Relaxed surfaces of TiSnNi2 (Fm-3m)

Miller indices refer to the conventional cell with roughly a = 6.1 Å. A slab's termination, or an adsorbate's site, needn't be the most stable one. Unless it was free, the lattice is the bulk crystal's, which may come from another functional.

A (110) slab (8 Ni, 4 Sn and 4 Ti atoms), relaxed in RPBE:
16
Lattice="4.3678 0 0 0 6.177 0 0 0 21.2517" pbc="T T F"
Sn 0 3.089 7.029
Ti 0 0 7.404
Ni 2.184 1.479 7.544
Ni 2.184 4.698 7.544
Ni 0 1.607 9.333
Ni 0 4.57 9.333
Ti 2.184 3.089 9.493
Sn 2.184 0 9.678
Sn 0 3.089 11.574
Ti 0 0 11.758
Ni 2.184 1.481 11.919
Ni 2.184 4.696 11.919
Ni 0 1.61 13.708
Ni 0 4.567 13.708
Ti 2.184 3.089 13.847
Sn 2.184 0 14.222

A (110) slab with Cl added as an adsorbate (1 Cl, 16 Ni, 8 Sn and 8 Ti atoms), relaxed in RPBE with the first 16 atoms held:
33
Lattice="4.3678 6.177 0 -4.3678 6.177 0 0 0 21.2517" pbc="T T F"
Sn 0 3.089 5.779
Sn 0 9.266 5.779
Ti 0 0 6.154
Ti 0 6.177 6.154
Ni -2.184 4.698 6.294
Ni 2.184 4.698 6.294
Ni -2.184 7.656 6.294
Ni 2.184 7.656 6.294
Ni 0 1.607 8.083
Ni 0 4.57 8.083
Ni 0 7.784 8.083
Ni 0 10.747 8.083
Ti -2.184 3.089 8.243
Ti 2.184 3.089 8.243
Sn -2.184 6.177 8.428
Sn 2.184 6.177 8.428
Sn 0 3.089 10.338
Sn -0.001 9.265 10.325
Ti 0 6.213 10.479
Ti 0 12.319 10.479
Ni -2.17 4.639 10.687
Ni 2.168 4.639 10.686
Ni -2.201 7.715 10.687
Ni 2.2 7.716 10.686
Ni 0 1.404 12.396
Ni 0 4.777 12.395
Ni 0 7.86 12.505
Ni 0.001 10.668 12.505
Ti -2.167 3.089 12.662
Ti 2.168 3.089 12.661
Sn -2.185 6.177 12.892
Sn 2.185 6.177 12.891
Cl 0 3.088 14.19

A (110) slab with Cl added as an adsorbate (1 Cl, 16 Ni, 8 Sn and 8 Ti atoms), relaxed in RPBE with the first 16 atoms held:
33
Lattice="4.3678 6.177 0 -4.3678 6.177 0 0 0 21.2517" pbc="T T F"
Sn 0 3.089 5.779
Sn 0 9.266 5.779
Ti 0 0 6.154
Ti 0 6.177 6.154
Ni -2.184 4.698 6.294
Ni 2.184 4.698 6.294
Ni -2.184 7.656 6.294
Ni 2.184 7.656 6.294
Ni 0 1.607 8.083
Ni 0 4.57 8.083
Ni 0 7.784 8.083
Ni 0 10.747 8.083
Ti -2.184 3.089 8.243
Ti 2.184 3.089 8.243
Sn -2.184 6.177 8.428
Sn 2.184 6.177 8.428
Sn 0.051 3.088 10.334
Sn -0.051 9.265 10.334
Ti 0 0 10.5
Ti 0 6.177 10.5
Ni -2.184 4.588 10.592
Ni 2.184 7.766 10.592
Ni 2.184 4.703 10.676
Ni -2.184 7.651 10.676
Ni 0.036 1.569 12.434
Ni 0.036 4.608 12.434
Ni -0.036 7.746 12.434
Ni -0.036 10.785 12.434
Ti -2.184 3.088 12.573
Ti 2.184 3.088 12.857
Sn -2.184 6.09 12.876
Sn 2.184 6.264 12.876
Cl 2.184 3.088 15.107

A (110) slab with OH added as an adsorbate (1 H, 16 Ni, 1 O, 8 Sn and 8 Ti atoms), relaxed in RPBE with the first 16 atoms held:
34
Lattice="4.3678 6.177 0 -4.3678 6.177 0 0 0 21.2517" pbc="T T F"
Sn 0 3.089 5.779
Sn 0 9.266 5.779
Ti 0 0 6.154
Ti 0 6.177 6.154
Ni -2.184 4.698 6.294
Ni 2.184 4.698 6.294
Ni -2.184 7.656 6.294
Ni 2.184 7.656 6.294
Ni 0 1.607 8.083
Ni 0 4.57 8.083
Ni 0 7.784 8.083
Ni 0 10.747 8.083
Ti -2.184 3.089 8.243
Ti 2.184 3.089 8.243
Sn -2.184 6.177 8.428
Sn 2.184 6.177 8.428
Sn -0.055 3.09 10.337
Sn 0.055 9.267 10.337
Ti 0.001 0.002 10.501
Ti -0.001 6.179 10.501
Ni 2.184 4.601 10.596
Ni -2.184 7.759 10.596
Ni -2.184 4.711 10.679
Ni 2.184 7.634 10.662
Ni -0.029 1.572 12.435
Ni -0.03 4.609 12.438
Ni 0.029 7.749 12.435
Ni 0.03 10.786 12.438
Ti 2.184 3.092 12.561
Ti -2.184 3.105 12.917
Sn 2.184 6.098 12.88
Sn -2.184 6.263 12.884
O -2.184 3.106 14.733
H -2.184 3.614 15.553

A (110) slab with OH added as an adsorbate (1 H, 16 Ni, 1 O, 8 Sn and 8 Ti atoms), relaxed in RPBE with the first 16 atoms held:
34
Lattice="4.3678 6.177 0 -4.3678 6.177 0 0 0 21.2517" pbc="T T F"
Sn 0 3.089 5.779
Sn 0 9.266 5.779
Ti 0 0 6.154
Ti 0 6.177 6.154
Ni -2.184 4.698 6.294
Ni 2.184 4.698 6.294
Ni -2.184 7.656 6.294
Ni 2.184 7.656 6.294
Ni 0 1.607 8.083
Ni 0 4.57 8.083
Ni 0 7.784 8.083
Ni 0 10.747 8.083
Ti -2.184 3.089 8.243
Ti 2.184 3.089 8.243
Sn -2.184 6.177 8.428
Sn 2.184 6.177 8.428
Sn 0.001 3.089 10.316
Sn 0 9.265 10.343
Ti 0 6.245 10.462
Ti 0 12.286 10.462
Ni -2.162 4.631 10.694
Ni 2.163 4.632 10.695
Ni -2.206 7.722 10.695
Ni 2.206 7.723 10.694
Ni 0.001 1.338 12.353
Ni 0.001 4.84 12.353
Ni 0.001 7.863 12.52
Ni 0.001 10.668 12.52
Ti -2.044 3.088 12.661
Ti 2.045 3.089 12.662
Sn -2.183 6.177 12.926
Sn 2.185 6.178 12.925
O 0.009 3.088 13.694
H 0.009 3.085 14.671
